Relaxed structures: P42/m PdS(101) on Fm-3m K2Pt(110)

2 cells of PdS(101) on 3 of K2Pt(110), with [10-1] along [1-1-2]; the film is strained by +0.7% and −0.6% in the plane and +0.1% along its normal. The learned potential PET-MAD placed the film on the substrate, for up to three pairs of terminations. DFT then relaxed up to 6 Å on each side of the interface, with the rest of the substrate held and the rest of the film rigid, and the same atoms of each slab alone.

The interface (54 K, 80 Pd, 27 Pt and 80 S atoms), relaxed in r2SCAN+rVV10:
241
Lattice="5.2999 7.4952 0 -10.5998 7.4952 0 0 0 60.48" pbc="T T F"
K -7.949 5.721 7.545
K -2.649 5.721 7.545
K 2.651 5.721 7.545
K -7.948 9.267 7.541
K -2.648 9.267 7.541
K 2.652 9.267 7.541
Pt -5.306 7.491 7.699
Pt -0.006 7.491 7.699
Pt 5.294 7.491 7.699
Pt -2.655 3.746 10.12
Pt 2.645 3.746 10.12
Pt -2.655 11.241 10.12
K -0.002 1.88 10.22
K -5.3 5.613 10.225
K 0.001 5.613 10.225
K -5.302 9.375 10.22
K -0.002 9.375 10.22
K -5.299 13.108 10.225
Pt 0 0 12.832
K -2.65 1.874 12.832
K -7.95 5.621 12.832
K -2.65 5.621 12.832
K 2.65 5.621 12.832
Pt -5.3 7.495 12.832
Pt 0 7.495 12.832
K -7.95 9.369 12.832
K -2.65 9.369 12.832
K 0 1.874 15.482
Pt -2.65 3.748 15.482
Pt 2.65 3.748 15.482
K -5.3 5.621 15.482
K 0 5.621 15.482
K -5.3 9.369 15.482
K 0 9.369 15.482
Pt -2.65 11.243 15.482
K -5.3 13.117 15.482
Pt 0 0 18.132
K -2.65 1.874 18.132
K -7.95 5.621 18.132
K -2.65 5.621 18.132
K 2.65 5.621 18.132
Pt -5.3 7.495 18.132
Pt 0 7.495 18.132
K -7.95 9.369 18.132
K -2.65 9.369 18.132
K 0 1.874 20.782
Pt -2.65 3.748 20.782
Pt 2.65 3.748 20.782
K -5.3 5.621 20.782
K 0 5.621 20.782
K -5.3 9.369 20.782
K 0 9.369 20.782
Pt -2.65 11.243 20.782
K -5.3 13.117 20.782
Pt 0 0 23.432
K -2.65 1.874 23.432
K -7.95 5.621 23.432
K -2.65 5.621 23.432
K 2.65 5.621 23.432
Pt -5.3 7.495 23.432
Pt 0 7.495 23.432
K -7.95 9.369 23.432
K -2.65 9.369 23.432
K -5.446 9.555 25.612
Pt -2.79 3.718 25.927
K 0.03 2.457 26.037
K -0.062 9.308 26.035
K -5.094 5.766 26.055
Pt -7.409 11.687 26.149
Pt -2.502 11.383 26.222
K -4.829 13.712 26.198
K -1.981 6.361 27.505
Pt -3.262 9.349 27.518
Pt -7.933 9.779 27.738
K 1.031 5.329 27.825
S -4.571 7.875 28.58
K -7.045 6.009 28.655
K -3.009 2.219 28.752
K -5.269 11.049 29.03
S -0.195 3.169 29.401
S -8.366 8.501 29.524
K 3.614 6.358 29.675
K -1.352 10.17 29.739
S -3.264 4.912 29.836
Pt 0.254 7.46 29.87
Pd 1.963 3.195 30.419
Pd -3.308 7.167 30.417
Pd -6.192 8.671 30.624
Pd -0.002 1.247 30.809
Pd -1.112 4.864 30.799
Pd -5.136 5.081 31.218
S -2.198 1.589 31.603
S -7.403 5.441 31.603
S 1.097 4.955 31.672
S -4.139 8.88 31.709
Pd 1.92 7.12 31.954
Pd -3.322 11.017 32.012
Pd -0.467 8.478 32.235
S -6.979 10.332 32.162
Pd -5.765 12.338 32.19
S -1.748 6.535 32.309
S -4.921 14.485 32.305
S 0.406 10.609 32.437
Pd -8.033 7.081 33.127
Pd -2.695 3.247 33.189
Pd 1.459 3.203 33.225
Pd -3.897 6.979 33.22
S -0.619 3.686 34.176
S 2.656 7.038 34.155
S -5.965 7.463 34.172
S -2.631 10.782 34.211
Pd -0.508 0.407 34.305
Pd -5.795 4.13 34.347
Pd -0.561 6.004 34.337
Pd -5.86 9.776 34.305
S -3.649 5.005 34.501
S -8.96 8.754 34.509
S -0.456 8.309 34.56
S -5.748 12.074 34.561
Pd 2.785 5.103 35.485
Pd 1.659 8.751 35.458
Pd -2.515 8.851 35.485
Pd -3.641 12.499 35.458
S -1.435 1.281 36.282
S -6.735 5.028 36.282
S 0.595 5.478 36.282
S -4.705 9.225 36.282
Pd -0.47 3.392 36.497
Pd -5.77 7.14 36.497
Pd -3.191 4.979 36.793
Pd -8.491 8.726 36.793
S -2.229 7.092 37.008
S 1.04 10.392 37.006
S -7.529 10.839 37.008
S -4.26 14.14 37.006
Pd 4.149 7.017 37.804
Pd -0.02 7.117 37.833
Pd -1.151 10.765 37.804
Pd -5.32 10.864 37.833
S 0.029 3.378 38.779
S -5.271 7.126 38.779
S 2.071 7.546 38.787
S -3.229 11.293 38.787
Pd -3.125 2.363 38.956
Pd 2.176 4.235 38.956
Pd -8.425 6.11 38.956
Pd -3.124 7.983 38.956
S -3.015 4.675 39.125
S -8.315 8.423 39.125
S -0.977 8.836 39.132
S -6.277 12.584 39.132
Pd 0.203 1.452 40.106
Pd -0.923 5.099 40.079
Pd -5.097 5.199 40.106
Pd -6.223 8.847 40.079
S -1.986 1.826 40.904
S 1.283 5.124 40.904
S -7.287 5.574 40.904
S -4.017 8.872 40.904
Pd 2.248 7.236 41.118
Pd -3.052 10.984 41.118
Pd -0.473 8.822 41.414
Pd -5.773 12.57 41.414
S -4.811 3.44 41.629
S -1.542 6.741 41.628
S -10.111 7.188 41.629
S -6.842 10.489 41.628
Pd 1.567 3.366 42.426
Pd -3.733 7.113 42.426
Pd -2.602 3.465 42.455
Pd -7.902 7.213 42.455
S -0.511 3.894 43.409
S 2.747 7.222 43.401
S -5.811 7.642 43.409
S -2.553 10.97 43.401
Pd -0.406 0.584 43.577
Pd -5.706 4.331 43.577
Pd -0.407 6.207 43.577
Pd -5.707 9.954 43.577
S -0.297 8.519 43.746
S -5.597 12.267 43.746
S -3.559 5.185 43.753
S -8.858 8.932 43.753
Pd 2.921 5.296 44.728
Pd 1.795 8.943 44.701
Pd -2.379 9.043 44.728
Pd -3.505 12.691 44.701
S -1.299 1.473 45.525
S -6.599 5.221 45.525
S 0.731 5.67 45.525
S -4.569 9.417 45.525
Pd -0.334 3.585 45.74
Pd -5.634 7.332 45.74
Pd -3.055 5.171 46.036
Pd -8.355 8.919 46.036
S -4.124 3.09 46.25
S -9.424 6.837 46.25
S -2.093 7.284 46.251
S -7.393 11.031 46.251
Pd 4.285 7.209 47.048
Pd -1.015 10.957 47.048
Pd 0.116 7.309 47.076
Pd -5.184 11.056 47.076
S 0.188 3.531 48.009
S -5.112 7.278 48.009
S 2.219 7.74 47.982
S -3.081 11.488 47.982
Pd -2.946 2.537 48.183
Pd 2.311 4.391 48.23
Pd -8.246 6.284 48.183
Pd -2.989 8.138 48.23
S -2.812 4.853 48.353
S -8.113 8.6 48.353
S -0.845 9.043 48.358
S -6.144 12.791 48.358
Pd -0.705 5.333 49.234
Pd -6.005 9.081 49.234
Pd 0.454 1.623 49.389
Pd -4.846 5.371 49.389
S -1.76 1.91 50.099
S -7.059 5.657 50.099
S 1.443 5.32 50.254
Pd 2.44 7.406 50.276
S -3.857 9.068 50.254
Pd -2.86 11.153 50.276
Pd -0.045 9.105 50.524
Pd -5.345 12.853 50.524
S -1.184 7.11 50.784
S -6.484 10.858 50.784
S -4.524 3.68 50.968
S -9.825 7.428 50.968
Pd 1.928 3.404 51.641
Pd -2.289 3.497 51.639
Pd -7.589 7.245 51.639
Pd -3.372 7.151 51.641
Pd -0.32 5.371 52.026
Pd -5.62 9.118 52.026
S -0.111 3.222 52.767
S -5.411 6.969 52.767
S -2.439 5.432 52.965
S -7.739 9.18 52.965

The strained slab of P42/m PdS(101) alone (80 Pd and 80 S atoms), relaxed in r2SCAN+rVV10:
160
Lattice="5.2999 7.4952 0 -10.5998 7.4952 0 0 0 38.4" pbc="T T F"
S -0.197 3.097 7.529
S -5.497 6.845 7.529
S -3.198 4.719 7.732
S -8.498 8.467 7.732
Pd 1.938 3.166 8.355
Pd -3.362 6.914 8.355
Pd -1.135 4.797 8.848
Pd -6.435 8.544 8.848
Pd -0.037 1.159 8.867
Pd -5.337 4.907 8.867
S 3.069 9.054 9.524
S -2.231 12.802 9.524
S 1.123 4.965 9.62
S -4.177 8.713 9.619
Pd 2.134 7.035 9.909
Pd -3.166 10.783 9.909
Pd -0.529 8.62 10.202
Pd -5.829 12.367 10.202
S -1.719 6.615 10.255
S -7.019 10.362 10.255
S 0.416 10.689 10.353
S -4.884 14.437 10.353
Pd -2.69 3.251 11.098
Pd -7.99 6.999 11.098
Pd 1.449 3.221 11.197
Pd -3.851 6.969 11.197
S -0.625 3.68 12.11
S 2.682 7.056 12.11
S -5.925 7.428 12.11
S -2.618 10.804 12.11
Pd -0.472 0.404 12.271
Pd -5.772 4.152 12.271
Pd -0.521 6 12.254
Pd -5.821 9.748 12.254
S -3.622 4.999 12.444
S -8.922 8.746 12.444
S -0.415 8.3 12.472
S -5.714 12.047 12.472
Pd 2.811 5.111 13.414
Pd 1.685 8.758 13.387
Pd -2.489 8.858 13.414
Pd -3.615 12.506 13.387
S -1.409 1.288 14.211
S -6.709 5.036 14.211
S 0.621 5.485 14.211
S -4.679 9.232 14.211
Pd -0.444 3.4 14.426
Pd -5.744 7.147 14.426
Pd -3.165 4.986 14.722
Pd -8.465 8.734 14.722
S -2.203 7.099 14.937
S 1.066 10.4 14.935
S -7.503 10.847 14.937
S -4.234 14.147 14.935
Pd 4.175 7.024 15.733
Pd -1.125 10.772 15.733
Pd 0.006 7.124 15.762
Pd -5.294 10.871 15.762
S 0.055 3.386 16.708
S -5.245 7.133 16.708
S 2.096 7.553 16.716
S -3.203 11.301 16.716
Pd -3.099 2.37 16.885
Pd 2.202 4.242 16.885
Pd -8.399 6.118 16.885
Pd -3.098 7.99 16.885
S -2.989 4.682 17.054
S -8.289 8.43 17.054
S -0.951 8.844 17.061
S -6.251 12.591 17.061
Pd 0.229 1.459 18.036
Pd -0.897 5.107 18.008
Pd -5.071 5.207 18.036
Pd -6.197 8.854 18.008
S -1.961 1.833 18.833
S 1.309 5.132 18.833
S -7.261 5.581 18.833
S -3.991 8.879 18.833
Pd 2.274 7.243 19.048
Pd -3.026 10.991 19.048
Pd -0.447 8.83 19.343
Pd -5.747 12.577 19.343
S -4.785 3.447 19.558
S -1.516 6.748 19.557
S -10.085 7.195 19.558
S -6.816 10.496 19.557
Pd 1.593 3.373 20.355
Pd -2.577 3.472 20.384
Pd -3.707 7.121 20.355
Pd -7.876 7.22 20.384
S -0.486 3.902 21.338
S 2.773 7.23 21.33
S -5.785 7.649 21.338
S -2.527 10.977 21.33
Pd -0.38 0.591 21.506
Pd -5.68 4.339 21.506
Pd -0.381 6.214 21.506
Pd -5.681 9.961 21.506
S -3.533 5.192 21.682
S -0.271 8.526 21.675
S -8.833 8.94 21.682
S -5.571 12.274 21.675
Pd 1.821 8.951 22.63
Pd -3.479 12.698 22.63
Pd 2.947 5.303 22.657
Pd -2.353 9.051 22.657
S -1.273 1.48 23.454
S -6.573 5.228 23.454
S 0.757 5.677 23.454
S -4.543 9.425 23.454
Pd -0.308 3.592 23.669
Pd -5.608 7.34 23.669
Pd -3.029 5.178 23.965
Pd -8.329 8.926 23.965
S -4.098 3.097 24.179
S -9.398 6.844 24.179
S -2.067 7.291 24.18
S -7.367 11.039 24.18
Pd 4.311 7.217 24.977
Pd 0.142 7.316 25.005
Pd -0.989 10.964 24.977
Pd -5.158 11.064 25.005
S 0.214 3.538 25.938
S -5.086 7.286 25.938
S 2.245 7.748 25.912
S -3.055 11.495 25.912
Pd -2.92 2.544 26.112
Pd -8.22 6.292 26.112
Pd 2.337 4.398 26.159
Pd -2.963 8.146 26.159
S -2.787 4.86 26.282
S -8.087 8.607 26.282
S -0.819 9.05 26.287
S -6.119 12.798 26.287
Pd -0.679 5.34 27.163
Pd -5.979 9.088 27.163
Pd 0.48 1.631 27.318
Pd -4.82 5.378 27.318
S -1.734 1.917 28.029
S -7.034 5.665 28.029
S 1.469 5.327 28.183
Pd 2.466 7.413 28.205
S -3.831 9.075 28.183
Pd -2.834 11.161 28.205
Pd -0.019 9.113 28.453
Pd -5.319 12.86 28.453
S -1.158 7.118 28.713
S -6.458 10.865 28.713
S -4.499 3.687 28.897
S -9.799 7.435 28.897
Pd 1.954 3.411 29.57
Pd -2.263 3.505 29.568
Pd -3.346 7.158 29.57
Pd -7.563 7.252 29.568
Pd -0.294 5.378 29.956
Pd -5.594 9.126 29.956
S -0.085 3.229 30.697
S -5.385 6.977 30.697
S -2.413 5.439 30.894
S -7.713 9.187 30.894

The interface (54 K, 80 Pd, 27 Pt and 80 S atoms), relaxed in r2SCAN+rVV10:
241
Lattice="5.2999 7.4952 0 -10.5998 7.4952 0 0 0 60.48" pbc="T T F"
K -7.949 5.721 7.583
K -2.649 5.721 7.583
K 2.651 5.721 7.583
K -7.948 9.267 7.579
K -2.648 9.267 7.579
K 2.652 9.267 7.579
Pt -5.306 7.491 7.737
Pt -0.006 7.491 7.737
Pt 5.294 7.491 7.737
Pt -2.655 3.746 10.158
Pt 2.645 3.746 10.158
Pt -2.655 11.241 10.158
K -0.002 1.88 10.258
K -5.3 5.613 10.263
K 0.001 5.613 10.263
K -5.302 9.375 10.258
K -0.002 9.375 10.258
K -5.299 13.108 10.263
Pt 0 0 12.87
K -2.65 1.874 12.87
K -7.95 5.621 12.87
K -2.65 5.621 12.87
K 2.65 5.621 12.87
Pt -5.3 7.495 12.87
Pt 0 7.495 12.87
K -7.95 9.369 12.87
K -2.65 9.369 12.87
K 0 1.874 15.52
Pt -2.65 3.748 15.52
Pt 2.65 3.748 15.52
K -5.3 5.621 15.52
K 0 5.621 15.52
K -5.3 9.369 15.52
K 0 9.369 15.52
Pt -2.65 11.243 15.52
K -5.3 13.117 15.52
Pt 0 0 18.17
K -2.65 1.874 18.17
K -7.95 5.621 18.17
K -2.65 5.621 18.17
K 2.65 5.621 18.17
Pt -5.3 7.495 18.17
Pt 0 7.495 18.17
K -7.95 9.369 18.17
K -2.65 9.369 18.17
K 0 1.874 20.82
Pt -2.65 3.748 20.82
Pt 2.65 3.748 20.82
K -5.3 5.621 20.82
K 0 5.621 20.82
K -5.3 9.369 20.82
K 0 9.369 20.82
Pt -2.65 11.243 20.82
K -5.3 13.117 20.82
Pt 0 0 23.47
K -2.65 1.874 23.47
K -7.95 5.621 23.47
K -2.65 5.621 23.47
K 2.65 5.621 23.47
Pt -5.3 7.495 23.47
Pt 0 7.495 23.47
K -7.95 9.369 23.47
K -2.65 9.369 23.47
K -0.061 5.539 25.886
K -5.352 9.406 25.898
K 0.006 2.046 25.964
Pt -2.719 11.203 26
Pt -2.581 3.803 26.085
Pt 2.677 3.848 26.129
K -5.177 13.112 26.066
K -5.29 5.481 26.326
K 0.001 9.488 26.339
Pt -0.035 0.279 28.461
K 2.49 5.932 28.518
Pt -5.441 7.531 28.703
K -3.355 9.949 28.765
K -7.73 9.597 28.993
S -0.494 11.166 29.043
K -2.54 2.926 29.192
K -1.375 6.133 29.773
K -8.355 6.123 30.007
Pt 0.016 9.252 30.159
S 4.255 7.372 30.437
S 1.031 4.037 30.468
Pd -5.076 5.413 30.533
S -4.191 7.553 30.533
Pd 0.126 1.901 30.591
Pd -1.772 11.019 31.103
Pd 2.103 7.8 31.282
Pd -7.455 11.687 31.662
Pd -2.327 8.046 31.999
S 0.024 8.214 32.198
S -1.928 4.186 32.295
S -7.193 7.962 32.261
S -5.345 12.136 32.301
Pd -5.043 8.832 32.359
Pd 0.241 5.046 32.492
Pd -5.083 14.444 32.462
S -3.042 10.114 32.745
Pd 0.289 10.53 32.66
S 0.362 1.742 32.835
S -4.969 5.337 32.794
S 2.334 6.005 32.752
Pd -8.111 9.659 33.633
Pd -1.7 2.303 33.729
Pd -2.867 5.871 33.667
Pd -7.002 6.053 33.679
S -5.903 9.683 34.398
S -3.921 13.909 34.412
S -0.642 5.934 34.454
S 1.443 10.098 34.558
Pd -5.006 11.837 34.635
Pd 0.32 8.059 34.689
Pd 2.916 5.888 34.98
Pd -2.427 9.705 34.973
S 1.844 3.81 35.183
S -3.475 7.578 35.175
S 3.884 7.996 35.2
S -1.433 11.773 35.199
Pd -0.343 4.192 35.979
Pd -4.513 4.292 36.007
Pd -5.643 7.94 35.979
Pd -9.813 8.04 36.007
S -2.422 4.721 36.962
S 0.837 8.049 36.954
S -7.722 8.469 36.962
S -4.463 11.797 36.954
Pd -2.317 7.033 37.13
Pd 2.984 8.906 37.13
Pd -7.617 10.781 37.13
Pd -2.316 12.653 37.13
S -0.169 2.264 37.306
S 3.093 5.598 37.299
S -5.469 6.012 37.306
S -2.208 9.346 37.299
Pd 1.011 6.122 38.281
Pd -0.115 9.77 38.254
Pd -4.289 9.87 38.281
Pd -5.415 13.518 38.254
S -3.21 2.3 39.078
S -8.509 6.047 39.078
S -1.179 6.497 39.078
S -6.479 10.244 39.078
Pd -2.244 4.411 39.293
Pd -7.544 8.159 39.293
Pd 0.335 2.25 39.589
Pd -4.965 5.998 39.589
S 1.297 4.363 39.804
S 4.565 7.664 39.803
S -4.003 8.111 39.804
S -0.735 11.412 39.803
Pd 2.375 8.036 40.6
Pd -1.795 8.136 40.629
Pd -2.925 11.784 40.6
Pd -7.095 11.883 40.629
S -1.745 4.398 41.575
S -7.045 8.145 41.575
S 0.296 8.565 41.583
S -5.004 12.312 41.583
Pd 0.402 5.254 41.752
Pd -4.898 9.002 41.752
Pd 0.401 10.877 41.752
Pd -4.899 14.625 41.752
S 0.511 1.947 41.921
S -4.789 5.694 41.921
S 2.549 6.108 41.928
S -2.751 9.855 41.928
Pd -1.571 2.471 42.903
Pd -2.697 6.119 42.875
Pd -6.871 6.219 42.903
Pd -7.997 9.866 42.875
S -3.761 2.845 43.7
S -0.492 6.144 43.7
S -9.061 6.593 43.7
S -5.792 9.891 43.7
Pd 0.474 8.255 43.915
Pd -4.826 12.003 43.915
Pd 3.053 6.094 44.21
Pd -2.247 9.842 44.21
S 1.983 4.012 44.424
S -3.317 7.76 44.424
S 4.015 8.207 44.426
S -1.285 11.954 44.426
Pd -0.207 4.385 45.222
Pd -5.507 8.132 45.222
Pd -4.377 4.484 45.251
Pd -9.677 8.232 45.251
S -2.286 4.913 46.205
S 0.973 8.241 46.197
S -7.586 8.661 46.205
S -4.327 11.989 46.197
Pd -2.18 1.603 46.373
Pd -7.48 5.35 46.373
Pd -2.181 7.226 46.374
Pd -7.481 10.973 46.374
S -0.033 2.456 46.549
S 3.228 5.79 46.542
S -5.333 6.204 46.549
S -2.071 9.538 46.542
Pd 1.147 6.315 47.524
Pd 0.021 9.962 47.497
Pd -4.153 10.062 47.524
Pd -5.279 13.71 47.497
S -3.061 2.512 48.306
S -8.361 6.26 48.306
S -1.028 6.701 48.309
S -6.328 10.449 48.309
Pd -2.091 4.626 48.533
Pd -7.391 8.373 48.533
Pd 0.494 2.434 48.826
Pd -4.806 6.182 48.826
S 4.714 7.856 49.048
S -0.586 11.604 49.048
S 1.439 4.567 49.074
S -3.861 8.315 49.074
Pd 2.53 8.213 49.811
Pd -2.77 11.96 49.811
Pd -1.658 8.361 49.855
Pd -6.958 12.109 49.855
S 0.459 8.821 50.693
S -4.841 12.569 50.693
S -1.527 4.647 50.803
S -6.827 8.395 50.803
Pd -4.783 3.607 51.039
Pd -10.083 7.355 51.039
Pd 0.615 5.448 51.068
Pd -4.685 9.195 51.068
S 0.69 2.156 51.151
S -4.61 5.904 51.151
S 2.76 6.332 51.239
S -2.54 10.08 51.239
Pd -1.496 2.643 51.845
Pd -6.796 6.39 51.845
Pd -2.452 6.467 51.874
Pd -7.752 10.215 51.874
S -3.482 3.041 52.931
S -0.369 6.527 52.904
S -8.782 6.789 52.931
Pd 0.685 8.523 52.883
S -5.669 10.275 52.904
Pd -4.615 12.271 52.883

The strained slab of P42/m PdS(101) alone (80 Pd and 80 S atoms), relaxed in r2SCAN+rVV10:
160
Lattice="5.2999 7.4952 0 -10.5998 7.4952 0 0 0 35.84" pbc="T T F"
S 1.228 4.043 6.748
S 4.334 7.5 6.747
S -4.072 7.79 6.748
S -0.966 11.247 6.747
Pd 0.169 2.038 6.803
Pd -5.131 5.785 6.803
Pd -1.992 7.855 7.78
Pd 2.339 7.884 7.804
Pd -7.291 11.603 7.78
Pd -2.961 11.631 7.804
S -1.91 4.229 8.444
S -7.21 7.976 8.444
S 0.158 8.404 8.53
S -5.142 12.152 8.53
Pd 0.233 5.117 8.6
Pd -5.067 8.864 8.6
Pd 0.317 10.709 8.661
Pd -4.983 14.457 8.661
S 2.377 5.903 8.852
S -2.923 9.65 8.852
S 0.395 1.745 8.989
S -4.905 5.492 8.989
Pd -2.792 5.947 9.806
Pd -8.092 9.695 9.806
Pd -1.678 2.361 9.874
Pd -6.978 6.108 9.874
S -0.593 5.985 10.598
S -5.893 9.732 10.598
S 1.43 10.196 10.63
S -3.869 13.943 10.63
Pd 0.35 8.122 10.846
Pd -4.95 11.869 10.846
Pd 2.954 5.926 11.127
Pd -2.346 9.674 11.127
S 1.868 3.857 11.35
S -3.432 7.605 11.35
S 3.907 8.04 11.361
S -1.393 11.788 11.361
Pd -0.31 4.237 12.148
Pd -5.61 7.985 12.148
Pd -4.479 4.337 12.177
Pd -9.779 8.085 12.177
S -2.389 4.766 13.131
S 0.87 8.094 13.123
S -7.688 8.514 13.131
S -4.43 11.842 13.123
Pd -2.284 7.078 13.3
Pd 3.017 8.951 13.3
Pd -7.584 10.826 13.3
Pd -2.283 12.698 13.3
S -0.136 2.309 13.476
S 3.126 5.643 13.469
S -5.436 6.057 13.476
S -2.174 9.391 13.469
Pd -0.082 9.815 14.423
Pd -5.382 13.563 14.423
Pd 1.044 6.167 14.451
Pd -4.256 9.915 14.451
S -3.176 2.345 15.248
S -8.476 6.092 15.248
S -1.146 6.542 15.248
S -6.445 10.289 15.248
Pd -2.211 4.456 15.463
Pd -7.511 8.204 15.463
Pd 0.368 2.295 15.758
Pd -4.932 6.043 15.758
S 1.33 4.408 15.973
S 4.599 7.709 15.972
S -3.97 8.156 15.973
S -0.701 11.456 15.972
Pd 2.408 8.081 16.77
Pd -1.761 8.181 16.799
Pd -2.892 11.829 16.77
Pd -7.061 11.928 16.799
S -1.712 4.443 17.745
S -7.012 8.19 17.745
S 0.329 8.61 17.753
S -4.97 12.357 17.753
Pd 0.435 5.299 17.921
Pd -4.865 9.047 17.921
Pd 0.434 10.922 17.922
Pd -4.866 14.67 17.922
S 0.544 1.992 18.09
S -4.756 5.739 18.09
S 2.582 6.153 18.097
S -2.718 9.9 18.097
Pd -2.664 6.164 19.045
Pd -7.964 9.911 19.045
Pd -1.538 2.516 19.072
Pd -6.838 6.264 19.072
S -3.728 2.89 19.869
S -0.458 6.189 19.869
S -9.027 6.638 19.869
S -5.758 9.936 19.869
Pd 0.507 8.3 20.084
Pd -4.793 12.048 20.084
Pd 3.086 6.139 20.38
Pd -2.214 9.887 20.38
S 2.017 4.057 20.594
S -3.283 7.805 20.594
S 4.048 8.252 20.595
S -1.252 11.999 20.595
Pd -0.174 4.43 21.392
Pd -4.343 4.529 21.42
Pd -5.474 8.177 21.392
Pd -9.643 8.277 21.42
S -2.252 4.958 22.375
S 1.006 8.286 22.367
S -7.553 8.706 22.375
S -4.294 12.034 22.367
Pd -2.147 1.648 22.543
Pd -7.447 5.395 22.543
Pd -2.148 7.271 22.543
Pd -7.448 11.018 22.543
S 0 2.501 22.719
S 3.262 5.835 22.712
S -5.3 6.249 22.719
S -2.038 9.583 22.712
Pd 1.18 6.36 23.694
Pd 0.054 10.007 23.667
Pd -4.12 10.107 23.694
Pd -5.246 13.755 23.667
S -3.028 2.557 24.476
S -8.328 6.305 24.476
S -0.995 6.746 24.478
S -6.294 10.494 24.478
Pd -2.057 4.671 24.703
Pd -7.357 8.418 24.703
Pd 0.528 2.479 24.995
Pd -4.772 6.227 24.995
S -0.553 0.406 25.217
S -5.853 4.154 25.217
S 1.472 4.612 25.244
S -3.828 8.36 25.244
Pd 2.563 8.258 25.981
Pd -1.624 8.406 26.024
Pd -2.737 12.005 25.981
Pd -6.924 12.154 26.024
S 0.492 8.866 26.863
S -4.808 12.614 26.863
S -1.494 4.692 26.972
S -6.794 8.44 26.972
Pd -4.75 3.652 27.209
Pd 0.649 5.493 27.238
Pd -10.05 7.4 27.209
Pd -4.651 9.24 27.238
S 0.723 2.201 27.321
S -4.577 5.949 27.321
S 2.793 6.377 27.408
S -2.507 10.125 27.408
Pd -1.462 2.688 28.015
Pd -6.762 6.435 28.015
Pd -2.418 6.512 28.044
Pd -7.718 10.26 28.044
S -3.449 3.086 29.101
S -0.335 6.572 29.073
S -8.749 6.834 29.101
Pd 0.718 8.569 29.052
S -5.635 10.32 29.073
Pd -4.582 12.316 29.052
